Relaxed surfaces of TaIrZn (Cmcm)

Miller indices refer to the conventional cell with roughly a = 4.3 Å, b = 8.8 Å, c = 5.1 Å. A slab's termination, or an adsorbate's site, needn't be the most stable one. Unless it was free, the lattice is the bulk crystal's, which may come from another functional.

A (130) slab (8 Ir, 8 Ta and 8 Zn atoms), relaxed in r2SCAN:
24
Lattice="5.0638 0 0 0 7.7268 0 0 0 22.9227" pbc="T T F"
Zn 2.551 7.169 7.508
Zn 5.045 7.169 7.508
Ir 1.266 4.857 7.561
Ta 1.266 2.198 7.792
Ta 3.798 4.263 8.213
Ir 3.798 1.597 8.346
Ir 1.266 0.526 9.831
Ta 1.266 5.662 9.843
Zn 2.537 2.818 10.283
Zn 5.058 2.818 10.283
Ta 3.798 0.009 10.595
Ir 3.798 5.099 10.649
Ta 1.266 1.341 12.328
Ir 1.266 3.979 12.274
Zn 0.005 6.259 12.64
Zn 2.526 6.259 12.64
Ir 3.798 0.824 13.092
Ta 3.798 3.415 13.079
Ir 1.266 7.48 14.576
Ta 1.266 4.815 14.709
Ta 3.798 6.879 15.13
Zn 0.019 1.908 15.415
Zn 2.513 1.908 15.415
Ir 3.798 4.22 15.362

A (130) slab with CO added as an adsorbate (1 C, 8 Ir, 1 O, 8 Ta and 8 Zn atoms), relaxed in r2SCAN with the first 12 atoms held:
26
Lattice="5.0638 0 0 0 7.7268 0 0 0 22.9227" pbc="T T F"
Ir 1.266 4.857 6.311
Zn 2.551 7.169 6.258
Zn 5.045 7.169 6.258
Ta 1.266 2.198 6.542
Ta 3.798 4.263 6.963
Ir 3.798 1.597 7.096
Ir 1.266 0.526 8.581
Ta 1.266 5.662 8.593
Zn 2.537 2.818 9.033
Zn 5.058 2.818 9.033
Ta 3.798 0.009 9.345
Ir 3.798 5.099 9.399
Ir 1.266 3.99 11.009
Ta 1.265 1.339 11.079
Zn 0.004 6.264 11.385
Zn 2.525 6.265 11.384
Ir 3.797 0.844 11.816
Ta 3.798 3.405 11.819
Ir 1.266 7.49 13.305
Ta 1.266 4.824 13.444
Ta 3.799 6.877 13.977
Zn 0.015 1.928 14.139
Zn 2.514 1.931 14.14
Ir 3.797 4.251 14.088
C 3.828 6.749 16.091
O 3.844 6.715 17.237

A (130) slab with CO added as an adsorbate (1 C, 8 Ir, 1 O, 8 Ta and 8 Zn atoms), relaxed in r2SCAN with the first 12 atoms held:
26
Lattice="5.0638 0 0 0 7.7268 0 0 0 22.9227" pbc="T T F"
Ir 1.266 4.857 6.311
Zn 2.551 7.169 6.258
Zn 5.045 7.169 6.258
Ta 1.266 2.198 6.542
Ta 3.798 4.263 6.963
Ir 3.798 1.597 7.096
Ir 1.266 0.526 8.581
Ta 1.266 5.662 8.593
Zn 2.537 2.818 9.033
Zn 5.058 2.818 9.033
Ta 3.798 0.009 9.345
Ir 3.798 5.099 9.399
Ir 1.265 3.998 10.97
Ta 1.281 1.361 11.092
Zn 2.519 6.271 11.416
Zn 5.046 6.23 11.45
Ir 3.818 0.856 11.813
Ta 3.799 3.433 11.797
Ir 1.249 7.602 13.261
Ta 1.36 4.785 13.534
Ta 3.781 6.986 13.992
Zn 0.041 1.996 14.061
Zn 2.518 1.971 14.102
Ir 3.79 4.212 14.095
C 0.216 5.626 15.022
O 4.575 6.314 15.835

A (130) slab with CO added as an adsorbate (1 C, 8 Ir, 1 O, 8 Ta and 8 Zn atoms), relaxed in r2SCAN with the first 12 atoms held:
26
Lattice="5.0638 0 0 0 7.7268 0 0 0 22.9227" pbc="T T F"
Ir 1.266 4.857 6.311
Zn 2.551 7.169 6.258
Zn 5.045 7.169 6.258
Ta 1.266 2.198 6.542
Ta 3.798 4.263 6.963
Ir 3.798 1.597 7.096
Ir 1.266 0.526 8.581
Ta 1.266 5.662 8.593
Zn 2.537 2.818 9.033
Zn 5.058 2.818 9.033
Ta 3.798 0.009 9.345
Ir 3.798 5.099 9.399
Ir 1.266 3.989 11.027
Ta 1.266 1.341 11.073
Zn 2.535 6.254 11.415
Zn 5.059 6.254 11.415
Ir 3.798 0.833 11.817
Ta 3.798 3.394 11.794
Ir 1.266 7.519 13.296
Ta 1.266 4.773 13.438
Ta 3.798 6.983 13.974
Zn 0.017 1.958 14.088
Zn 2.515 1.958 14.087
Ir 3.798 4.234 14.227
C 3.797 5.399 15.743
O 3.796 6.548 16.147
